Relaxed structures from a DFT study of interstitial Al at the 90° Shockley partial in Si (Fd-3m)

They can include metastable forms and reference structures, such as a clean host or a free molecule. Learned potentials proposed many of the starting structures, and made any amorphous part.

The defect in the dipole's cell (AlSi576, charge +1), relaxed in r2SCAN:
577
Lattice="18.8602 -18.9094 0.0129 21.0645 18.9094 -0.0214 0 0 15.3992" pbc="T T T"
Si 19.643 -16.15 0.018
Si 21.83 -15.349 0.019
Si 15.077 -12.992 0.015
Si 21.739 -12.993 0.014
Si 17.297 -12.202 0.017
Si 23.924 -12.166 0.013
Si 10.558 -9.845 0.015
Si 17.262 -9.838 0.013
Si 23.898 -9.825 0.01
Si 19.486 -9.058 0.013
Si 19.511 -6.7 0.013
Si 26.124 -6.708 0.004
Si 8.26 -5.878 0.01
Si 15.072 -5.892 0.006
Si 21.737 -5.918 0.011
Si 28.34 -5.95 0.027
Si 21.829 -3.563 0.013
Si 15.166 -3.527 0.005
Si 3.679 -2.756 0.019
Si 17.439 -2.756 0.007
Si 24.06 -2.788 0.011
Si 17.733 -0.407 0.015
Si 1.081 0.396 0.029
Si 19.97 0.397 -0.002
Si 20.259 2.745 0.006
Si 34.033 2.706 0.019
Si 7.34 2.79 0.002
Si 13.745 2.894 0.017
Si 22.51 3.543 0.007
Si 15.954 3.605 0.008
Si 36.238 3.553 0.004
Si 16.017 5.94 0.01
Si 22.62 5.902 0.003
Si 29.378 5.885 0.028
Si 18.227 6.71 0.004
Si 24.864 6.679 0.006
Si 31.63 6.668 0
Si 24.895 9.048 0.002
Si 11.645 9.058 -0.008
Si 18.249 9.056 0.005
Si 13.85 9.82 0.027
Si 20.456 9.849 -0.001
Si 27.128 9.838 0.015
Si 20.422 12.204 -0.004
Si 27.103 12.213 0.001
Si 16.022 12.937 -0.01
Si 22.631 12.995 -0.006
Si 22.536 15.354 -0.008
Si 18.107 16.133 -0.011
Si 28.39 -3.607 0.05
Si 30.597 -2.852 0.149
Si 3.347 -0.397 0.081
Si 7.629 0.428 0.072
Si 29.354 3.499 0.074
Si 13.829 12.152 0.06
Si 13.348 0.613 0.264
Si 31.139 -0.606 0.658
Si 11.135 0.617 1.255
Si 33.342 -0.602 1.661
Si 11.719 -3.421 1.806
Si 10.579 2.867 1.76
Si 16.33 -16.145 1.943
Si 18.53 -15.344 1.944
Si 18.426 -12.988 1.939
Si 25.025 -12.962 1.924
Si 13.904 -12.249 1.938
Si 20.633 -12.199 1.937
Si 13.896 -9.857 1.93
Si 20.597 -9.845 1.934
Si 27.188 -9.824 1.909
Si 16.135 -9.061 1.94
Si 29.406 -9.104 1.929
Si 9.433 -9.034 1.943
Si 22.806 -9.048 1.936
Si 29.402 -6.785 1.938
Si 16.165 -6.685 1.942
Si 22.83 -6.699 1.935
Si 9.435 -6.63 1.93
Si 18.411 -5.91 1.94
Si 25.046 -5.921 1.93
Si 11.688 -5.819 1.869
Si 25.132 -3.571 1.934
Si 4.833 -3.531 1.948
Si 18.51 -3.547 1.944
Si 33.747 -2.894 1.925
Si 20.76 -2.759 1.936
Si 14.056 -2.7 1.909
Si 21.024 -0.406 1.923
Si 27.603 -0.443 1.896
Si 23.288 0.382 1.886
Si 37.707 0.403 1.912
Si 23.602 2.729 1.924
Si 4.076 2.76 1.934
Si 16.967 2.755 1.937
Si 32.74 3.395 1.926
Si 19.194 3.546 1.934
Si 6.228 3.606 1.905
Si 12.713 3.729 1.922
Si 32.728 5.809 1.92
Si 19.299 5.901 1.929
Si 25.993 5.871 1.919
Si 12.737 6.036 1.932
Si 14.951 6.737 1.936
Si 21.523 6.697 1.928
Si 8.343 6.764 1.863
Si 28.266 9.043 1.94
Si 14.955 9.064 1.947
Si 21.556 9.057 1.926
Si 17.154 9.846 1.93
Si 23.781 9.846 1.925
Si 17.118 12.189 1.928
Si 23.756 12.212 1.923
Si 19.309 12.988 1.922
Si 25.978 13.013 1.926
Si 19.212 15.338 1.915
Si 21.396 16.143 1.915
Si 21.08 18.501 1.924
Si 31.591 -6.01 2.018
Si 27.347 -2.799 1.964
Si 7.056 -2.704 1.956
Si 14.527 -0.373 2.011
Si 4.478 0.414 2
Si 16.745 0.401 1.963
Si 30.394 2.647 2.038
Si 25.89 3.491 1.954
Si 28.25 6.646 1.968
Si 31.572 -3.683 2.086
Si 6.791 -0.338 2.107
Si 29.801 0.339 2.312
Si 11.233 -0.341 3.462
Si 34.251 0.339 3.679
Si 9.47 3.682 3.696
Si 26.09 -9.075 3.841
Si 12.778 -9.028 3.846
Si 12.792 -6.628 3.825
Si 10.658 -2.647 3.754
Si 24.287 -0.414 3.832
Si 36.565 -0.417 3.783
Si 1.101 0.405 3.845
Si 26.504 0.363 3.784
Si 33.99 2.705 3.826
Si 13.686 2.782 3.828
Si 36.214 3.535 3.834
Si 22.629 5.903 3.848
Si 9.452 6.006 3.765
Si 24.876 6.682 3.844
Si 24.912 9.06 3.844
Si 20.414 12.194 3.847
Si 27.145 12.259 3.847
Si 22.62 12.986 3.845
Si 22.519 15.342 3.839
Si 18.107 16.146 3.837
Si 19.65 -16.146 3.869
Si 21.835 -15.343 3.87
Si 15.069 -13.009 3.858
Si 21.736 -12.993 3.863
Si 17.292 -12.213 3.861
Si 23.928 -12.197 3.858
Si 10.55 -9.865 3.862
Si 23.891 -9.855 3.857
Si 17.264 -9.848 3.859
Si 19.489 -9.062 3.859
Si 19.519 -6.703 3.858
Si 26.092 -6.749 3.854
Si 28.307 -6.046 3.856
Si 15.053 -5.869 3.865
Si 21.743 -5.91 3.858
Si 8.322 -5.799 3.864
Si 28.33 -3.739 3.869
Si 21.843 -3.555 3.856
Si 34.815 -3.61 3.878
Si 15.124 -3.492 3.871
Si 8.31 -3.385 3.854
Si 3.653 -2.764 3.863
Si 24.069 -2.767 3.854
Si 17.417 -2.744 3.87
Si 3.333 -0.404 3.869
Si 17.714 -0.395 3.927
Si 13.429 0.425 3.902
Si 19.983 0.395 3.881
Si 20.266 2.745 3.858
Si 26.991 2.688 3.887
Si 7.296 2.892 3.856
Si 22.517 3.539 3.852
Si 15.903 3.553 3.858
Si 29.361 5.827 3.915
Si 15.995 5.904 3.859
Si 31.612 6.64 3.853
Si 18.21 6.687 3.853
Si 11.644 6.77 3.853
Si 18.239 9.037 3.85
Si 11.64 9.089 3.861
Si 13.856 9.817 3.878
Si 20.446 9.837 3.851
Si 27.149 9.867 3.856
Si 13.84 12.141 3.909
Si 16.018 12.956 3.861
Si 30.462 -2.87 4.023
Si 29.325 3.428 3.981
Si 7.703 0.603 4.124
Si 29.904 -0.618 4.526
Si 9.907 0.607 5.124
Si 27.693 -0.623 5.525
Si 10.446 2.85 5.628
Si 11.708 -3.432 5.739
Si 33.412 -0.431 5.714
Si 37.696 0.395 5.703
Si 8.358 6.745 5.715
Si 21.102 18.509 5.741
Si 16.302 -16.155 5.784
Si 18.51 -15.356 5.791
Si 18.416 -12.997 5.789
Si 25.025 -12.946 5.796
Si 13.945 -12.203 5.782
Si 20.625 -12.209 5.788
Si 20.588 -9.854 5.787
Si 13.917 -9.828 5.769
Si 27.195 -9.832 5.761
Si 22.796 -9.064 5.781
Si 29.4 -9.068 5.796
Si 9.431 -9.042 5.788
Si 16.152 -9.047 5.781
Si 16.18 -6.68 5.778
Si 22.815 -6.718 5.784
Si 29.396 -6.745 5.804
Si 9.434 -6.641 5.785
Si 31.6 -6 5.843
Si 18.425 -5.907 5.782
Si 25.026 -5.95 5.778
Si 11.681 -5.829 5.763
Si 25.086 -3.615 5.782
Si 4.817 -3.546 5.779
Si 18.529 -3.548 5.781
Si 27.295 -2.904 5.773
Si 20.779 -2.755 5.783
Si 33.702 -2.794 5.783
Si 7.026 -2.706 5.77
Si 14.015 -2.694 5.819
Si 21.059 -0.405 5.794
Si 4.317 0.408 5.821
Si 16.584 0.407 5.849
Si 23.298 0.399 5.779
Si 16.952 2.748 5.787
Si 23.599 2.748 5.783
Si 4.081 2.772 5.782
Si 19.186 3.539 5.779
Si 25.871 3.528 5.78
Si 32.863 3.512 5.783
Si 6.238 3.629 5.8
Si 12.66 3.582 5.755
Si 12.705 5.926 5.762
Si 19.296 5.897 5.778
Si 25.977 5.894 5.778
Si 32.789 5.885 5.772
Si 14.917 6.694 5.784
Si 21.524 6.688 5.774
Si 28.231 6.669 5.807
Si 14.938 9.033 5.797
Si 21.556 9.049 5.773
Si 28.26 9.056 5.785
Si 17.145 9.816 5.776
Si 23.78 9.835 5.769
Si 17.121 12.158 5.771
Si 23.75 12.201 5.766
Si 19.306 12.986 5.77
Si 25.969 13 5.768
Si 19.215 15.344 5.764
Si 21.403 16.146 5.765
Si 31.576 -3.676 5.896
Si 6.526 -0.373 5.883
Si 14.262 -0.334 5.949
Si 30.641 2.68 5.886
Si 31.227 0.371 6.174
Si 9.813 -0.372 7.309
Si 26.773 0.327 7.539
Si 10.408 -2.679 7.596
Si 24.45 -0.417 7.644
Si 34.517 0.372 7.601
Si 9.466 3.674 7.588
Si 9.443 5.996 7.641
Si 19.644 -16.15 7.715
Si 21.831 -15.348 7.717
Si 15.077 -12.993 7.711
Si 21.74 -12.992 7.713
Si 17.298 -12.2 7.715
Si 23.925 -12.164 7.712
Si 10.552 -9.857 7.714
Si 17.264 -9.835 7.712
Si 23.899 -9.823 7.709
Si 19.49 -9.053 7.711
Si 12.788 -9.047 7.696
Si 26.107 -9.043 7.686
Si 12.815 -6.662 7.674
Si 19.518 -6.693 7.712
Si 26.126 -6.704 7.702
Si 8.259 -5.877 7.707
Si 15.07 -5.894 7.705
Si 21.746 -5.905 7.709
Si 28.337 -5.936 7.725
Si 28.381 -3.589 7.736
Si 34.809 -3.635 7.681
Si 8.184 -3.505 7.697
Si 15.166 -3.529 7.705
Si 21.85 -3.547 7.711
Si 3.679 -2.755 7.718
Si 17.44 -2.757 7.706
Si 24.085 -2.759 7.704
Si 17.736 -0.407 7.715
Si 36.726 -0.412 7.661
Si 1.082 0.397 7.728
Si 19.974 0.396 7.697
Si 20.258 2.746 7.707
Si 27.034 2.688 7.655
Si 34.023 2.708 7.708
Si 7.341 2.79 7.701
Si 13.744 2.894 7.717
Si 29.338 3.439 7.741
Si 22.508 3.543 7.705
Si 15.954 3.605 7.709
Si 36.231 3.552 7.701
Si 29.369 5.838 7.717
Si 16.017 5.94 7.709
Si 22.619 5.902 7.705
Si 11.648 6.736 7.682
Si 18.227 6.71 7.703
Si 24.862 6.684 7.701
Si 31.615 6.652 7.695
Si 11.645 9.057 7.689
Si 18.249 9.056 7.704
Si 24.894 9.051 7.7
Si 13.85 9.82 7.722
Si 20.457 9.848 7.698
Si 27.126 9.842 7.706
Si 20.422 12.204 7.695
Si 27.101 12.215 7.697
Si 16.021 12.939 7.687
Si 22.631 12.995 7.693
Si 22.536 15.354 7.691
Si 18.105 16.133 7.687
Si 3.347 -0.397 7.78
Si 7.629 0.428 7.771
Si 13.829 12.152 7.752
Si 30.593 -2.854 7.858
Si 13.347 0.613 7.963
Si 31.132 -0.609 8.365
Si 11.134 0.617 8.955
Si 33.338 -0.607 9.359
Si 11.719 -3.419 9.505
Si 10.579 2.867 9.46
Si 16.333 -16.146 9.635
Si 18.532 -15.344 9.641
Si 18.427 -12.988 9.636
Si 25.025 -12.962 9.622
Si 13.906 -12.248 9.634
Si 20.634 -12.199 9.636
Si 13.897 -9.855 9.628
Si 20.598 -9.843 9.633
Si 27.187 -9.825 9.607
Si 16.136 -9.059 9.638
Si 29.406 -9.105 9.625
Si 9.435 -9.028 9.639
Si 22.807 -9.046 9.635
Si 29.402 -6.787 9.629
Si 16.167 -6.684 9.641
Si 22.832 -6.696 9.633
Si 9.436 -6.626 9.628
Si 18.413 -5.908 9.637
Si 25.048 -5.917 9.627
Si 11.689 -5.817 9.567
Si 25.137 -3.565 9.632
Si 4.832 -3.531 9.647
Si 18.514 -3.545 9.641
Si 33.751 -2.898 9.625
Si 20.765 -2.756 9.632
Si 14.056 -2.699 9.608
Si 21.04 -0.404 9.616
Si 27.61 -0.43 9.59
Si 23.314 0.384 9.565
Si 37.711 0.403 9.611
Si 23.614 2.733 9.619
Si 4.076 2.76 9.633
Si 16.968 2.756 9.638
Si 32.746 3.396 9.625
Si 19.195 3.546 9.635
Si 25.899 3.511 9.572
Si 6.228 3.606 9.604
Si 12.712 3.729 9.622
Si 32.731 5.812 9.615
Si 19.299 5.901 9.63
Si 25.994 5.887 9.616
Si 12.736 6.036 9.631
Si 14.951 6.737 9.634
Si 21.523 6.697 9.629
Si 28.251 6.662 9.64
Si 8.343 6.763 9.562
Si 14.955 9.064 9.644
Si 21.557 9.057 9.627
Si 28.266 9.054 9.629
Si 17.154 9.845 9.628
Si 23.781 9.846 9.625
Si 17.119 12.188 9.625
Si 23.756 12.212 9.622
Si 19.31 12.987 9.621
Si 25.978 13.013 9.624
Si 19.213 15.337 9.612
Si 21.397 16.142 9.614
Si 21.082 18.501 9.624
Si 31.595 -6.025 9.716
Si 27.353 -2.789 9.666
Si 7.056 -2.704 9.655
Si 14.528 -0.371 9.709
Si 4.479 0.414 9.7
Si 16.745 0.402 9.662
Si 30.401 2.645 9.722
Si 31.583 -3.703 9.775
Si 6.791 -0.338 9.806
Si 29.801 0.341 10.033
Si 11.233 -0.34 11.162
Si 34.256 0.332 11.374
Si 9.469 3.682 11.395
Si 26.089 -9.077 11.539
Si 12.789 -9.014 11.544
Si 12.797 -6.618 11.523
Si 24.062 -2.779 11.55
Si 10.658 -2.646 11.453
Si 24.268 -0.426 11.531
Si 36.57 -0.42 11.481
Si 1.103 0.404 11.544
Si 26.479 0.363 11.468
Si 26.98 2.728 11.549
Si 34.009 2.701 11.51
Si 13.686 2.783 11.528
Si 22.527 3.54 11.547
Si 36.226 3.536 11.53
Si 22.632 5.904 11.549
Si 9.451 6.006 11.464
Si 24.878 6.685 11.543
Si 31.638 6.673 11.546
Si 18.238 9.038 11.55
Si 24.913 9.063 11.545
Si 20.414 12.194 11.547
Si 27.146 12.261 11.545
Si 22.62 12.985 11.545
Si 22.519 15.341 11.539
Si 18.111 16.143 11.536
Si 19.65 -16.147 11.567
Si 21.835 -15.343 11.569
Si 15.071 -13.007 11.554
Si 21.735 -12.994 11.562
Si 17.294 -12.213 11.559
Si 23.928 -12.198 11.557
Si 23.889 -9.856 11.555
Si 10.561 -9.841 11.56
Si 17.264 -9.848 11.558
Si 19.488 -9.064 11.558
Si 26.09 -6.751 11.55
Si 19.516 -6.705 11.557
Si 28.309 -6.058 11.55
Si 15.058 -5.863 11.563
Si 21.74 -5.915 11.557
Si 8.323 -5.797 11.562
Si 28.341 -3.751 11.558
Si 21.836 -3.562 11.554
Si 34.821 -3.617 11.574
Si 15.127 -3.488 11.569
Si 8.31 -3.384 11.553
Si 3.654 -2.765 11.563
Si 17.419 -2.742 11.567
Si 3.334 -0.405 11.569
Si 17.719 -0.393 11.622
Si 13.43 0.426 11.601
Si 19.989 0.395 11.573
Si 20.273 2.746 11.557
Si 7.295 2.892 11.556
Si 29.368 3.538 11.631
Si 15.902 3.554 11.558
Si 15.994 5.905 11.559
Si 29.381 5.915 11.595
Si 18.209 6.688 11.553
Si 11.644 6.77 11.552
Si 11.64 9.089 11.559
Si 13.858 9.812 11.577
Si 20.446 9.838 11.551
Si 27.15 9.87 11.552
Si 13.844 12.134 11.608
Si 16.022 12.951 11.559
Si 30.486 -2.906 11.722
Si 7.703 0.602 11.823
Si 29.909 -0.664 12.231
Si 9.906 0.607 12.824
Si 27.639 -0.727 13.202
Si 10.446 2.85 13.328
Si 11.71 -3.429 13.439
Si 33.421 -0.445 13.406
Si 37.698 0.394 13.402
Si 8.358 6.744 13.414
Si 21.103 18.508 13.441
Si 16.304 -16.157 13.484
Si 18.511 -15.358 13.491
Si 18.414 -13 13.489
Si 25.024 -12.947 13.496
Si 13.958 -12.191 13.481
Si 20.622 -12.213 13.488
Si 20.583 -9.86 13.486
Si 13.923 -9.817 13.469
Si 27.195 -9.833 13.461
Si 22.79 -9.074 13.48
Si 29.4 -9.072 13.495
Si 9.435 -9.034 13.488
Si 16.157 -9.042 13.481
Si 29.398 -6.75 13.502
Si 16.181 -6.676 13.478
Si 22.803 -6.732 13.483
Si 9.435 -6.635 13.485
Si 25.013 -5.972 13.478
Si 31.605 -6.015 13.545
Si 18.425 -5.906 13.481
Si 11.683 -5.825 13.462
Si 25.05 -3.643 13.483
Si 4.817 -3.548 13.479
Si 18.526 -3.548 13.48
Si 27.274 -3.008 13.483
Si 20.774 -2.758 13.481
Si 33.713 -2.806 13.481
Si 7.027 -2.707 13.47
Si 14.017 -2.693 13.518
Si 21.049 -0.407 13.492
Si 4.317 0.408 13.521
Si 16.586 0.408 13.546
Si 23.285 0.392 13.478
Al 28.411 1.641 13.452
Si 16.954 2.749 13.485
Si 23.598 2.741 13.483
Si 4.08 2.772 13.482
Si 19.189 3.539 13.477
Si 25.871 3.538 13.481
Si 32.942 3.549 13.474
Si 6.237 3.628 13.5
Si 12.659 3.582 13.454
Si 12.704 5.927 13.462
Si 19.296 5.898 13.477
Si 25.985 5.906 13.479
Si 32.801 5.916 13.47
Si 14.917 6.694 13.485
Si 21.524 6.688 13.473
Si 28.238 6.692 13.508
Si 14.938 9.033 13.499
Si 21.556 9.049 13.473
Si 28.26 9.072 13.486
Si 17.145 9.815 13.476
Si 23.781 9.835 13.471
Si 17.122 12.156 13.472
Si 23.751 12.2 13.467
Si 19.306 12.986 13.47
Si 25.971 12.998 13.469
Si 19.216 15.343 13.464
Si 21.404 16.146 13.465
Si 31.59 -3.693 13.603
Si 6.526 -0.373 13.583
Si 14.264 -0.332 13.647
Si 30.698 2.744 13.595
Si 31.232 0.377 13.869
Si 9.813 -0.372 15.009
Si 10.408 -2.679 15.296
Si 26.692 0.266 15.265
Si 34.515 0.369 15.296
Si 9.465 3.674 15.287
Si 9.443 5.996 15.341
Si 12.794 -9.041 15.396
Si 26.106 -9.047 15.387
Si 12.817 -6.658 15.374
Si 34.812 -3.637 15.386
Si 8.185 -3.506 15.398
Si 24.381 -0.451 15.362
Si 36.725 -0.412 15.359
Si 27.015 2.69 15.388
Si 11.647 6.737 15.383
